Relaxed crystal structures

CoAuTe4 (P2/m), relaxed in r2SCAN:
{"group": "P2/m", "cell": {"a": 5.35, "b": 3.961, "c": 7.445, "beta": 89.38}, "sites": [["Co", "1a", 0, 0, 0], ["Au", "1f", 0, 0.5, 0.5], ["Te", "2m", 0.2143, 0, 0.6905], ["Te", "2n", 0.2763, 0.5, 0.1104]]}

Y3NiTe (C2/m), relaxed in r2SCAN:
{"group": "C2/m", "cell": {"a": 15.491, "b": 3.992, "c": 8.456, "beta": 91.82}, "sites": [["Y", "4i", 0.042, 0, 0.2092], ["Y", "4i", 0.2552, 0, 0.7772], ["Y", "4i", 0.3914, 0, 0.4568], ["Ni", "4i", 0.2057, 0, 0.429], ["Te", "4i", 0.3868, 0, 0.0712]]}
